Relaxed structures from a DFT study of the gas-phase ligand exchange SiCl(CH3)3 + Al(CH3)3 → Si(CH3)4 + Al(CH3)2Cl

They can include metastable forms and fragments. Learned potentials proposed many of the starting structures.

The reactants' complex (1 Al, 6 C, 1 Cl, 18 H and 1 Si atoms, singlet), relaxed in ωB97X-D3(BJ):
27
pbc="F F F"
C 1.915 0.523 0.988
H 2.528 1.147 1.659
H 1.763 1.072 0.048
H 2.476 -0.397 0.763
Si 0.303 0.136 1.813
C 0.525 -0.841 3.377
H 1.061 -0.235 4.125
H -0.446 -1.133 3.804
H 1.111 -1.755 3.192
C -0.776 1.623 2.056
H -0.284 2.333 2.741
H -1.745 1.339 2.494
H -0.962 2.135 1.101
Cl -0.763 -1.177 0.533
Al -0.517 -0.433 -1.917
C 1.301 -1.091 -2.278
H 2.106 -0.439 -1.9
H 1.463 -2.099 -1.858
H 1.452 -1.182 -3.37
C -0.81 1.505 -1.711
H -1.764 1.732 -1.205
H -0.875 1.964 -2.715
H -0.006 2.042 -1.18
C -2.029 -1.524 -2.533
H -2.17 -1.411 -3.624
H -1.876 -2.6 -2.344
H -2.982 -1.234 -2.058
